Relaxed structures from a DFT study of the reaction O-H* + SiPh(OMe)3 → O-SiPh(OMe)2* + MeOH (first ligand exchange) on α-cristobalite SiO2(101) with 4.9 single silanols per nm²

They can include metastable forms and reference structures, such as a clean host or a free molecule. Learned potentials proposed many of the starting structures, and made any amorphous part.

A slab (C8H26O66Si33), relaxed in r2SCAN+rVV10 with the first 40 atoms held:
133
Lattice="12.8567 0 0 -2.0524 12.6918 0 0 0 27.5" pbc="T T F"
H 7.08 2.814 6
H 3.353 5.987 6
H -0.375 9.16 6
H 8.755 12.333 6
H 1.73 0.184 6.474
H 10.859 3.357 6.474
H 7.132 6.53 6.474
H 3.405 9.703 6.474
O 5.86 1.102 7.332
O 2.133 4.275 7.332
O 11.262 7.448 7.332
O 7.535 10.621 7.332
Si 6.589 2.542 7.355
Si 2.862 5.715 7.355
Si -0.866 8.888 7.355
Si 8.264 12.061 7.355
Si 2.254 0.295 7.843
O 9.267 0.518 7.773
Si 11.383 3.467 7.843
O 5.539 3.691 7.773
Si 7.656 6.64 7.843
O 1.812 6.864 7.773
Si 3.929 9.813 7.843
O 10.941 10.037 7.773
O 0 2.816 7.898
O 9.129 5.989 7.898
O 5.402 9.162 7.898
O 1.675 12.335 7.898
Si 5.232 0.017 8.345
O 2.383 1.84 8.29
Si 1.505 3.19 8.345
O 11.512 5.013 8.29
Si 10.634 6.363 8.345
O 7.785 8.186 8.29
Si 6.907 9.536 8.345
O 4.058 11.358 8.29
O 7.806 2.577 8.414
O 4.078 5.75 8.414
O 0.351 8.923 8.414
O 9.481 12.096 8.414
Si 10.775 11.238 8.846
Si 9.108 1.72 8.853
O 10.408 2.678 8.863
Si 5.379 4.892 8.854
O 6.68 5.848 8.863
Si 1.651 8.065 8.852
O 2.952 9.021 8.864
O -0.774 12.187 8.867
O 5.23 0.637 9.841
O 1.516 3.832 9.82
O 10.673 7.011 9.819
O 6.939 10.179 9.822
O 10.523 10.653 10.329
O 8.945 1.148 10.356
O 5.198 4.323 10.356
O 1.468 7.486 10.351
O 9.238 5.317 11.211
O 5.475 8.514 11.22
Si 4.605 0.411 11.316
O 0.141 2.137 11.284
Si 0.884 3.577 11.277
Si 10.003 6.742 11.255
Si 6.269 9.926 11.261
O 1.741 11.697 11.301
O -0.162 4.763 11.618
O 8.962 7.928 11.592
O 5.259 11.131 11.608
O 3.612 1.627 11.694
Si 11.048 10.82 11.846
Si 9.432 1.353 11.889
Si 5.691 4.537 11.885
Si 1.939 7.689 11.887
O -0.343 10.162 11.978
O 10.906 0.746 12.138
O 7.165 3.928 12.12
O 3.417 7.092 12.139
O 9.544 2.919 12.273
O 5.81 6.108 12.253
O 2.044 9.255 12.276
Si 1.165 10.607 12.348
O -1.65 12.372 12.26
O 5.789 0.401 12.417
Si 12.462 1.081 12.4
O 2.066 3.654 12.368
Si 8.712 4.296 12.362
O 11.157 6.769 12.389
Si 4.964 7.475 12.36
O 7.429 9.921 12.389
Si 8.742 9.048 12.741
O 8.377 0.577 12.831
Si 3.366 2.79 12.805
Si -0.381 5.902 12.75
O 0.894 6.893 12.832
O 10.021 10.037 12.825
Si 5.07 12.248 12.773
O 4.656 3.772 12.857
O 8.933 5.009 13.815
O 5.179 8.171 13.823
O 1.249 11.232 13.819
O -0.162 1.709 13.882
H 0.738 1.654 14.238
O 2.961 2.204 14.248
H 9.836 4.959 14.161
O -0.741 5.209 14.18
H 6.089 8.171 14.154
O 8.408 8.319 14.16
H 4.94 10.567 14.241
O 4.898 11.529 14.216
H 8.718 7.412 14.267
H -0.291 4.389 14.407
H 3.514 1.555 14.736
H 2.924 9.268 14.777
H -1.221 10.369 15.029
H 10.616 11.804 15.241
Si 1.209 11.605 15.392
O 4.178 0.259 15.582
C -1.424 11.229 15.676
C 2.623 9.189 15.816
O -0.289 12.083 15.811
H 3.699 7.359 16.099
H 4.038 12.58 16.288
C 1.793 10.165 16.382
C 5.203 0.459 16.559
H 5.441 1.522 16.567
C 3.06 8.101 16.561
H -1.725 10.861 16.659
H 4.859 0.163 17.552
C 1.41 10.015 17.721
C 2.67 7.972 17.889
H 0.757 10.752 18.18
H 3.006 7.122 18.472
C 1.845 8.929 18.47
H 1.537 8.825 19.504

A slab (C8H26O66Si33), relaxed in r2SCAN+rVV10 with the first 40 atoms held:
133
Lattice="12.8567 0 0 -2.0524 12.6918 0 0 0 27.5" pbc="T T F"
H 7.08 2.814 6
H 3.353 5.987 6
H -0.375 9.16 6
H 8.755 12.333 6
H 1.73 0.184 6.474
H 10.859 3.357 6.474
H 7.132 6.53 6.474
H 3.405 9.703 6.474
O 5.86 1.102 7.332
O 2.133 4.275 7.332
O 11.262 7.448 7.332
O 7.535 10.621 7.332
Si 6.589 2.542 7.355
Si 2.862 5.715 7.355
Si -0.866 8.888 7.355
Si 8.264 12.061 7.355
Si 2.254 0.294 7.843
O 9.266 0.518 7.774
Si 11.383 3.467 7.843
O 5.539 3.691 7.774
Si 7.656 6.64 7.843
O 1.812 6.864 7.774
Si 3.929 9.813 7.843
O 10.942 10.037 7.774
O 0 2.816 7.898
O 9.129 5.989 7.898
O 5.402 9.162 7.898
O 1.675 12.335 7.898
Si 5.232 0.017 8.345
O 2.383 1.84 8.29
Si 1.505 3.19 8.345
O 11.512 5.013 8.29
Si 10.634 6.363 8.345
O 7.785 8.186 8.29
Si 6.907 9.536 8.345
O 4.058 11.358 8.29
O 7.806 2.577 8.414
O 4.078 5.75 8.414
O 0.351 8.923 8.414
O 9.48 12.096 8.414
Si 10.773 11.238 8.845
Si 9.109 1.721 8.851
O 10.408 2.679 8.862
Si 5.377 4.89 8.853
O 6.679 5.847 8.864
Si 1.65 8.065 8.853
O 2.952 9.02 8.866
O -0.773 12.185 8.867
O 5.252 0.627 9.845
O 1.535 3.842 9.815
O 10.679 7.013 9.819
O 6.917 10.168 9.831
O 5.192 4.3 10.347
O 10.504 10.664 10.328
O 8.954 1.152 10.353
O 1.458 7.491 10.354
O 0.163 2.114 11.231
O 9.226 5.325 11.197
Si 4.626 0.376 11.313
Si 0.897 3.558 11.262
Si 10.011 6.739 11.254
O 5.486 8.513 11.276
Si 6.278 9.928 11.293
O 1.77 11.656 11.278
O -0.157 4.732 11.615
O 8.985 7.932 11.605
O 3.614 1.582 11.68
O 5.284 11.138 11.667
Si 11.05 10.826 11.837
Si 9.449 1.37 11.881
Si 5.69 4.509 11.875
Si 1.938 7.665 11.89
O -0.342 10.154 11.927
O 10.921 0.757 12.13
O 7.169 3.905 12.103
O 3.414 7.063 12.12
O 5.803 6.078 12.235
O 9.57 2.939 12.255
Si 8.71 4.298 12.345
O 2.029 9.224 12.316
Si 1.16 10.584 12.319
O -1.637 12.375 12.262
O 5.779 0.358 12.444
Si 12.478 1.088 12.374
O 2.073 3.615 12.364
O 11.167 6.74 12.386
Si 4.959 7.446 12.38
O 7.46 9.918 12.398
Si -0.378 5.866 12.75
O 8.39 0.619 12.827
Si 3.373 2.746 12.787
O 4.663 3.725 12.847
O 0.899 6.858 12.836
Si 8.77 9.049 12.756
O 10.047 10.043 12.839
Si 5.101 12.269 12.825
O -0.127 1.773 13.831
O 8.917 5.016 13.8
O 1.17 11.245 13.788
O 5.125 8.066 13.872
H 0.792 1.773 14.141
O 2.961 2.134 14.225
H 9.817 4.969 14.152
O -0.728 5.158 14.175
H 8.684 7.382 14.239
H 6.019 8.293 14.156
O 8.477 8.323 14.184
H -0.374 4.273 14.323
O 5.065 11.657 14.31
H 4.368 11.056 14.621
H 3.491 1.427 14.653
H -1.055 10.27 14.783
H 2.45 8.426 15
Si 1.647 11.323 15.328
O 4.257 0.159 15.512
O 2.943 10.361 15.609
C 2.818 8.956 15.881
C -0.967 10.396 15.855
H 5.71 1.48 16.082
H 3.807 8.578 16.123
H 9.902 9.673 16.208
C 0.218 10.895 16.408
C 5.188 0.619 16.496
H 2.136 8.794 16.718
C 10.809 10.057 16.661
H 3.865 12.534 16.726
H 4.655 0.919 17.401
C 0.293 11.038 17.801
C 10.901 10.212 18.039
H 1.202 11.414 18.262
C -0.785 10.702 18.609
H 10.061 9.952 18.67
H -0.713 10.821 19.684

A slab (C8H26O66Si33), relaxed in r2SCAN+rVV10 with the first 40 atoms held:
133
Lattice="12.8567 0 0 -2.0524 12.6918 0 0 0 27.5" pbc="T T F"
H 7.08 2.814 6
H 3.353 5.987 6
H -0.375 9.16 6
H 8.755 12.333 6
H 1.73 0.184 6.474
H 10.859 3.357 6.474
H 7.132 6.53 6.474
H 3.405 9.703 6.474
O 5.86 1.102 7.332
O 2.133 4.275 7.332
O 11.262 7.448 7.332
O 7.535 10.621 7.332
Si 6.589 2.542 7.355
Si 2.862 5.715 7.355
Si -0.866 8.888 7.355
Si 8.264 12.061 7.355
Si 2.254 0.294 7.843
O 9.266 0.518 7.774
Si 11.383 3.467 7.843
O 5.539 3.691 7.774
Si 7.656 6.64 7.843
O 1.812 6.864 7.774
Si 3.929 9.813 7.843
O 10.942 10.037 7.774
O 0 2.816 7.898
O 9.129 5.989 7.898
O 5.402 9.162 7.898
O 1.675 12.335 7.898
Si 5.232 0.017 8.345
O 2.383 1.84 8.29
Si 1.505 3.19 8.345
O 11.512 5.013 8.29
Si 10.634 6.363 8.345
O 7.785 8.186 8.29
Si 6.907 9.536 8.345
O 4.058 11.358 8.29
O 7.806 2.577 8.414
O 4.078 5.75 8.414
O 0.351 8.923 8.414
O 9.48 12.096 8.414
Si 10.777 11.239 8.845
Si 9.107 1.719 8.853
O 10.407 2.676 8.863
Si 5.376 4.892 8.855
O 6.679 5.847 8.865
Si 1.648 8.068 8.856
O 2.956 9.016 8.864
O -0.774 12.19 8.865
O 5.265 0.638 9.833
O 1.547 3.829 9.825
O 10.637 7 9.829
O 6.959 10.154 9.832
O 10.541 10.663 10.332
O 8.931 1.14 10.352
O 5.174 4.323 10.353
O 1.434 7.533 10.367
O 0.095 2.149 11.217
O 1.781 11.635 11.241
Si 4.61 0.362 11.278
Si 0.884 3.562 11.266
O 9.216 5.333 11.271
Si 9.997 6.752 11.289
O 5.484 8.507 11.266
Si 6.3 9.907 11.275
O 3.59 1.565 11.622
O -0.131 4.766 11.611
O 5.288 11.127 11.584
O 8.983 7.953 11.662
Si 11.078 10.861 11.843
Si 9.423 1.35 11.882
Si 5.661 4.504 11.889
Si 1.929 7.694 11.9
O -0.318 10.197 11.982
O 10.895 0.736 12.123
O 7.136 3.891 12.092
O 3.403 7.067 12.07
O -1.622 12.423 12.225
O 9.526 2.913 12.262
O 5.76 6.063 12.303
O 5.774 0.372 12.403
Si 12.447 1.103 12.354
O 2.039 3.553 12.4
Si 8.673 4.28 12.383
O 11.181 6.758 12.389
Si 4.942 7.448 12.373
O 2.044 9.243 12.374
O 7.437 9.906 12.424
Si 1.19 10.622 12.368
Si 5.07 12.241 12.734
O 8.377 0.559 12.833
Si 3.363 2.694 12.761
O 4.626 3.699 12.838
Si -0.368 5.885 12.759
Si 8.796 9.097 12.8
O 10.042 10.121 12.832
O 0.904 6.882 12.854
O -0.178 1.781 13.821
O 1.254 11.395 13.788
O 8.808 4.926 13.866
O 5.178 8.06 13.864
H 5.183 9.018 13.964
O 4.891 11.422 14.124
H 0.729 1.734 14.155
O 3.037 1.974 14.186
H 9.702 5.077 14.197
O -0.699 5.159 14.176
H 3.429 1.1 14.316
H -0.421 4.241 14.275
O 8.689 8.482 14.292
H 8.038 7.791 14.442
H 1.786 11.049 14.535
H 2.715 8.696 15.064
H 7.067 10.734 15.325
Si 4.26 11.569 15.616
O 5.781 0.406 15.72
O 2.908 10.636 15.771
C 2.88 9.221 16.006
H 3.817 8.877 16.446
C 6.817 10.652 16.376
H 4.851 1.996 16.592
H 2.058 9.01 16.688
C 5.536 11.009 16.82
C 5.177 0.994 16.867
H 8.75 9.891 16.895
H 4.307 0.414 17.189
C 7.774 10.179 17.265
H 5.893 1.063 17.69
C 5.244 10.877 18.185
C 7.467 10.065 18.615
H 4.254 11.127 18.556
C 6.202 10.415 19.076
H 8.211 9.694 19.31
H 5.962 10.321 20.129
